Relaxed surfaces of Zr4ON3 (Cmmm)

Miller indices refer to the conventional cell with roughly a = 6.5 Å, b = 9.2 Å, c = 3.3 Å. A slab's termination, or an adsorbate's site, needn't be the most stable one. Unless it was free, the lattice is the bulk crystal's, which may come from another functional.

A (311) slab (36 N, 12 O and 48 Zr atoms), relaxed in r2SCAN:
96
Lattice="6.4953 0 0 3.249 16.8859 0 0 0 25.596" pbc="T T F"
N 0.831 1.742 7.662
O 2.394 10.175 7.705
Zr 2.365 0.405 8.069
Zr 5.746 0.378 8.071
Zr 4.031 8.811 8.098
Zr 7.301 8.821 8.123
N 2.403 7.269 8.342
N 5.65 7.282 8.259
N 4.066 15.7 8.282
N 7.288 15.676 8.376
Zr 4.096 5.882 8.97
Zr 7.195 5.917 8.951
Zr 5.612 14.33 8.969
Zr 8.975 14.303 8.986
N 5.666 4.29 9.232
N 4.066 12.709 9.241
O 2.408 4.285 9.34
O 7.293 12.707 9.298
Zr 0.738 2.708 9.488
Zr 2.499 11.145 9.59
Zr 4.089 2.737 9.697
Zr 5.616 11.176 9.715
N 2.41 1.141 10.104
N 5.7 1.164 10.083
N 4.034 9.586 10.116
N 7.312 9.606 10.126
Zr 5.641 8.002 10.52
Zr 4.016 16.436 10.538
Zr 2.456 8.035 10.61
Zr 7.36 16.501 10.592
N 4.029 6.413 11.075
O 7.31 6.407 11.102
O 5.699 14.875 11.085
N 8.892 14.856 11.075
Zr 5.626 4.802 11.539
Zr 2.46 4.808 11.585
Zr 4.008 13.257 11.551
Zr 7.34 13.253 11.577
N 0.801 3.27 11.826
N 4.046 3.259 11.844
N 2.411 11.703 11.83
N 5.68 11.7 11.859
Zr 5.637 1.755 12.221
Zr 4.003 10.202 12.244
Zr 2.467 1.776 12.312
Zr 7.34 10.19 12.323
O 0.805 0.178 12.801
N 4.038 0.167 12.783
N 2.439 8.602 12.813
O 5.673 8.591 12.796
Zr 4.011 6.993 13.284
Zr 8.882 15.465 13.273
Zr 7.336 7.014 13.375
Zr 5.724 15.453 13.352
N 4.047 13.955 13.737
N 2.432 5.511 13.752
N 5.677 5.499 13.77
N 7.316 13.952 13.766
Zr 4.017 3.961 14.011
Zr 2.387 12.402 14.019
Zr 5.718 12.398 14.045
Zr 0.851 3.967 14.057
N 2.449 2.356 14.521
O 5.663 2.362 14.494
O 4.028 10.781 14.511
N 7.33 10.799 14.522
Zr 4.022 0.734 14.986
Zr 2.366 9.154 15.004
Zr 0.837 0.767 15.077
Zr 5.711 9.219 15.058
N 4.068 7.629 15.492
N 7.273 7.605 15.513
N 8.91 16.049 15.47
N 5.692 16.069 15.48
Zr 2.389 6.032 15.899
Zr 4.11 14.479 15.881
Zr 7.228 14.51 16.006
Zr 5.74 6.061 16.108
O 4.07 4.485 16.256
O 8.929 12.949 16.298
N 7.307 4.479 16.364
N 5.66 12.946 16.355
Zr 2.382 2.887 16.626
Zr 5.778 2.852 16.645
Zr 4.115 11.325 16.627
Zr 7.247 11.352 16.61
N 2.439 9.979 17.22
N 0.828 1.487 17.337
N 4.074 1.5 17.254
N 5.661 9.955 17.314
Zr 4.112 8.364 17.527
Zr 7.227 8.391 17.525
Zr 5.696 16.844 17.498
Zr 8.921 16.834 17.473
N 5.647 7.027 17.934
O 7.333 15.48 17.891

A (150) slab (36 N, 12 O and 48 Zr atoms), relaxed in r2SCAN:
96
Lattice="6.5042 0 0 0 16.8423 0 0 0 25.609" pbc="T T F"
N 3.254 11.244 7.642
O 4.877 2.801 7.715
Zr 3.277 1.451 8.131
Zr 6.48 1.452 8.128
Zr 1.675 9.893 8.054
Zr 4.83 9.895 8.056
N 0.002 8.316 8.283
N 1.624 16.747 8.315
N 4.877 16.739 8.308
N 3.252 8.365 8.389
Zr 1.594 6.901 8.974
Zr 4.913 6.902 8.98
Zr 0.009 15.405 8.97
Zr 3.238 15.406 8.985
N 0 5.337 9.185
N 3.254 5.357 9.243
O 1.622 13.756 9.306
O 4.881 13.758 9.337
Zr 3.254 12.127 9.501
Zr 4.879 3.854 9.575
Zr 1.625 3.877 9.691
Zr 0.003 12.137 9.725
N 3.266 2.215 10.13
N 6.488 2.216 10.13
N 1.655 10.663 10.091
N 4.852 10.657 10.093
Zr 1.625 0.6 10.559
Zr 4.881 0.592 10.565
Zr 0.003 9.149 10.561
Zr 3.249 9.154 10.6
O 1.646 7.499 11.094
O 4.859 7.504 11.097
N 3.254 15.907 11.107
N 6.502 15.896 11.093
Zr 3.254 5.836 11.541
Zr 6.502 5.847 11.512
Zr 1.629 14.35 11.582
Zr 4.871 14.346 11.583
N 4.882 4.35 11.833
N 1.623 4.34 11.873
N 3.252 12.776 11.859
N 6.503 12.764 11.871
Zr 1.633 11.207 12.249
Zr 4.873 11.208 12.249
Zr 3.261 2.891 12.289
Zr 6.495 2.891 12.292
O 4.877 1.243 12.805
O 1.625 1.264 12.804
N 0.001 9.671 12.79
N 3.253 9.678 12.819
Zr 0.009 16.458 13.32
Zr 3.243 16.458 13.317
Zr 1.621 8.142 13.36
Zr 4.885 8.142 13.36
N -0.001 6.573 13.75
N 3.251 6.585 13.738
N 4.875 15.009 13.736
N 1.63 14.999 13.776
Zr 1.619 5.003 14.026
Zr 4.881 4.999 14.027
Zr 0.002 13.513 14.068
Zr 3.25 13.502 14.097
N 0.002 3.442 14.502
N 3.249 3.454 14.516
O 1.607 11.845 14.512
O 4.898 11.85 14.515
Zr 1.629 1.915 15.044
Zr 4.877 1.907 15.05
Zr 3.255 10.2 15.048
Zr 6.501 10.196 15.009
N 0.014 0.291 15.479
N 3.236 0.291 15.479
N 1.6 8.692 15.516
N 4.907 8.687 15.518
Zr 3.255 7.212 15.884
Zr 4.877 15.472 15.918
Zr 1.627 15.495 16.034
Zr 0.002 7.222 16.108
O 1.629 5.591 16.272
O 4.874 5.593 16.303
N 0.002 13.993 16.366
N 3.253 14.012 16.424
Zr 3.261 3.944 16.639
Zr 6.491 3.943 16.624
Zr 1.661 12.447 16.629
Zr 4.846 12.448 16.635
N -0.001 10.984 17.22
N 1.625 2.61 17.301
N 4.876 2.602 17.294
N 3.254 11.033 17.326
Zr 0.025 1.056 17.478
Zr 3.228 1.055 17.481
Zr 1.578 9.454 17.553
Zr 4.927 9.456 17.555
O 1.625 16.548 17.894
N 0.002 8.105 17.967

A (311) slab (18 N, 6 O and 24 Zr atoms), relaxed in r2SCAN with the first 20 atoms held:
48
Lattice="6.4953 0 0 -1.6232 8.4429 0 0 0 25.1391" pbc="T T F"
Zr -0.865 8.005 10.508
Zr 2.49 8.031 10.575
O 0.808 6.414 11.032
N 4.055 6.414 11.032
Zr -0.874 4.797 11.489
Zr 2.481 4.822 11.556
N 0.805 3.288 11.915
N 4.053 3.288 11.915
Zr 2.485 1.78 12.341
Zr 5.625 1.755 12.274
O 0.803 0.163 12.798
N 4.05 0.163 12.798
Zr 0.852 7.014 13.322
Zr 3.993 6.989 13.255
N -0.823 5.481 13.681
N 2.425 5.481 13.681
Zr 3.997 3.947 14.04
Zr 0.856 3.973 14.107
N 2.422 2.355 14.564
O 5.67 2.355 14.564
N 0.818 1.792 7.694
O 4.047 1.758 7.73
Zr 2.392 0.489 8.058
Zr 5.72 0.452 8.06
N -0.82 7.315 8.25
N 2.406 7.277 8.329
Zr 0.722 5.92 8.918
Zr 4.098 5.879 8.942
N -0.805 4.301 9.223
O 2.404 4.293 9.296
Zr 0.749 2.729 9.532
Zr 4.109 2.718 9.658
N 2.424 1.149 10.106
N 5.69 1.169 10.093
Zr 4.015 0.705 15.012
Zr 0.819 0.759 15.102
N 0.795 7.611 15.439
N 4.052 7.592 15.431
Zr -0.766 6.026 15.905
Zr 2.379 6.027 15.916
O 4.071 4.459 16.273
N 0.785 4.492 16.395
Zr 2.362 2.889 16.669
Zr 5.756 2.86 16.697
N 4.05 1.485 17.251
N 0.816 1.488 17.381
Zr 4.06 8.413 17.444
Zr 0.797 8.416 17.471

A (110) slab (18 N, 6 O and 24 Zr atoms), relaxed in r2SCAN:
48
Lattice="6.4953 0 0 3.2388 5.6302 0 0 0 30.8895" pbc="T T F"
O 5.683 5.134 7.829
N 8.918 5.12 7.782
Zr 0.777 0.446 8.704
Zr 4.098 0.452 8.707
Zr 5.682 3.321 8.914
Zr 2.437 3.375 8.862
N 5.689 1.369 10.092
N 4.039 4.273 10.136
N 2.448 1.382 10.186
N 7.324 4.265 10.173
Zr 7.249 2.302 11.437
Zr 4.133 2.356 11.406
Zr 5.63 5.144 11.437
Zr 8.974 5.232 11.415
N 0.838 0.475 12.8
O 4.052 0.467 12.806
O 2.434 3.288 12.797
N 5.692 3.302 12.796
Zr 5.734 1.447 14.149
Zr 2.394 1.391 14.205
Zr 7.257 4.189 14.197
Zr 4.113 4.25 14.16
N 4.067 2.352 15.445
N 7.315 2.352 15.445
N 5.686 5.167 15.445
N 8.934 5.167 15.445
Zr 0.877 0.516 16.692
Zr 4.021 0.454 16.73
Zr 2.4 3.257 16.74
Zr 5.74 3.314 16.684
N 2.441 1.402 18.093
O 5.7 1.416 18.092
O 4.082 4.238 18.083
N 7.296 4.229 18.089
Zr 4.001 2.349 19.484
Zr 7.38 2.402 19.452
Zr 8.894 5.103 19.474
Zr 5.743 5.19 19.453
N 0.81 0.44 20.716
N 5.686 3.323 20.704
N 4.095 0.431 20.753
N 2.445 3.336 20.797
Zr 5.697 1.329 22.028
Zr 2.452 1.383 21.976
Zr 4.036 4.252 22.183
Zr 7.356 4.259 22.186
O 5.689 5.201 23.06
N 8.95 5.215 23.108

A (111) slab (24 N, 8 O and 32 Zr atoms), relaxed in r2SCAN:
64
Lattice="6.4953 0 0 -3.2667 10.7602 0 0 0 26.0855" pbc="T T F"
O 0.862 2.446 7.807
N 2.398 7.831 7.776
Zr -2.502 9.042 8.346
Zr 0.88 9.066 8.339
Zr -0.785 3.685 8.386
Zr 2.44 3.716 8.38
N 4.076 5.143 8.798
N 2.414 10.569 8.799
N 0.818 5.127 8.873
N -0.818 10.54 8.891
Zr 2.503 6.51 9.443
Zr 0.764 1.116 9.496
Zr 4.094 1.107 9.596
Zr -0.853 6.471 9.586
N -0.78 2.687 10.271
O 2.421 2.673 10.28
O 0.812 8.077 10.285
N 4.045 8.064 10.257
Zr 0.793 4.216 11.025
Zr 4.097 4.228 10.958
Zr -0.873 9.6 11.011
Zr 2.456 9.628 10.957
N 0.836 0.278 11.643
N 4.054 0.262 11.692
N -0.801 5.65 11.678
N 2.423 5.654 11.661
Zr 5.734 1.679 12.301
Zr 4.084 7.052 12.306
Zr 2.404 1.658 12.39
Zr 0.775 7.041 12.379
N -0.823 8.561 13.024
O 2.425 8.567 13.03
N 0.812 3.187 13.062
O 4.06 3.182 13.056
Zr -0.785 4.708 13.707
Zr -2.414 10.091 13.695
Zr 2.402 4.696 13.78
Zr 0.751 10.07 13.785
N 2.421 0.71 14.443
N 5.698 0.727 14.393
N 0.79 6.099 14.407
N 4.062 6.095 14.424
Zr 0.863 2.149 15.074
Zr 4.029 2.121 15.128
Zr -0.803 7.533 15.06
Zr 2.388 7.521 15.128
O -0.822 3.672 15.8
N 2.44 3.685 15.829
O -2.431 9.076 15.805
N 0.77 9.062 15.815
Zr 0.843 5.278 16.5
Zr 2.391 10.641 16.489
Zr 3.982 5.239 16.643
Zr -0.774 10.633 16.59
N 0.808 1.209 17.195
N -0.828 6.621 17.213
N 4.071 1.18 17.287
N 2.41 6.606 17.288
Zr 2.492 2.706 17.739
Zr 5.606 2.683 17.746
Zr 4.045 8.033 17.706
Zr 0.775 8.064 17.699
N 4.088 3.917 18.31
O -0.872 9.303 18.278

A (150) slab (18 N, 6 O and 24 Zr atoms), relaxed in r2SCAN with the first 20 atoms held:
48
Lattice="3.2521 0 0 0 16.8423 0 0 0 25.1395" pbc="T T F"
O 1.626 7.489 10.567
N 0 15.91 10.567
Zr 0 5.833 11.036
Zr 1.626 14.373 11.086
N 1.626 4.371 11.451
N 0 12.792 11.451
Zr 1.626 11.212 11.816
Zr 0 2.909 11.866
O 1.626 1.253 12.335
N 0 9.675 12.335
Zr 0 16.44 12.804
Zr 1.626 8.138 12.854
N 0 6.557 13.219
N 1.626 14.978 13.219
Zr 1.626 4.976 13.584
Zr 0 13.516 13.634
N 0 3.439 14.103
O 1.626 11.86 14.103
Zr 1.626 1.902 14.622
Zr 0 10.205 14.573
Zr 0 1.453 7.679
Zr 1.626 9.838 7.652
N 0 8.349 7.848
N 1.626 16.776 7.814
Zr 1.626 6.891 8.456
Zr 0 15.434 8.456
N 0 5.346 8.735
O 1.626 13.794 8.841
Zr 1.626 3.875 9.214
Zr 0 12.173 9.223
N 0 2.235 9.711
N 1.626 10.683 9.685
Zr 1.626 0.636 10.067
Zr 0 9.165 10.092
N 0 0.28 15.014
N 1.626 8.685 15.069
Zr 1.626 15.483 15.504
Zr 0 7.22 15.575
O 1.626 5.572 15.833
N 0 13.98 15.929
Zr 0 3.92 16.211
Zr 1.626 12.45 16.196
N 0 11.009 16.802
N 1.626 2.552 16.88
Zr 0 0.989 17.036
Zr 1.626 9.345 17.133
O 1.626 16.503 17.406
N 0 8.056 17.45

A (111) slab (12 N, 4 O and 16 Zr atoms), relaxed in r2SCAN with the first 12 atoms held:
32
Lattice="5.6226 0 0 1.8869 6.2152 0 0 0 25.4357" pbc="T T F"
Zr 2.763 5.157 10.921
Zr 1.812 1.94 10.988
N 5.623 0.851 11.657
N 6.566 3.958 11.657
Zr 5.698 5.977 12.326
Zr 4.747 2.76 12.393
N 2.811 1.702 13.043
O 3.755 4.809 13.043
Zr 0.876 0.643 13.693
Zr 1.812 3.641 13.76
N 5.623 2.552 14.428
N 6.566 5.66 14.428
O 3.525 1.51 7.799
N 4.481 4.568 7.771
Zr 2.867 3.431 8.236
Zr 1.91 0.247 8.327
N 1.892 5.346 8.798
N 0.973 2.28 8.903
Zr 5.734 4.259 9.446
Zr 4.781 1.052 9.546
O 3.718 3.118 10.193
N 4.712 6.208 10.228
Zr 3.772 1.445 15.09
Zr 4.72 4.497 15.178
O 1.825 0.306 15.746
N 2.775 3.403 15.795
Zr 1.741 5.37 16.529
Zr 0.822 2.346 16.553
N 4.668 1.144 17.244
N 5.644 4.23 17.339
Zr 3.78 3.102 17.698
Zr 4.752 6.195 17.674

A (021) slab (12 N, 4 O and 16 Zr atoms), relaxed in r2SCAN with the first 16 atoms held:
32
Lattice="6.4814 0 0 -3.2407 5.6292 0 0 0 26.8988" pbc="T T F"
N 0 0.939 11.435
O 3.241 0.939 11.435
N -1.62 3.754 11.435
N 1.62 3.754 11.435
Zr 3.241 4.759 12.716
Zr 1.52 1.879 12.763
Zr 4.962 1.879 12.763
Zr 0 4.628 12.809
N 1.62 0.004 14.09
N 4.861 0.004 14.09
N 0 2.818 14.09
O 3.241 2.818 14.09
Zr 0 1.009 15.371
Zr -1.52 3.758 15.417
Zr 1.52 3.758 15.417
Zr 3.241 0.878 15.463
Zr 0 0.994 7.819
N 3.241 4.823 8.816
N 1.528 1.841 8.861
N 4.953 1.841 8.861
Zr 3.241 2.937 9.816
Zr 1.578 0.018 10.196
Zr 4.904 0.018 10.196
Zr 0 2.828 10.214
N 0 4.681 16.733
O 3.241 4.768 16.684
N 1.59 1.882 16.764
N 4.892 1.882 16.764
Zr 1.633 0.093 17.935
Zr 4.849 0.093 17.935
Zr 0 2.776 17.934
O 0 0.923 19.004
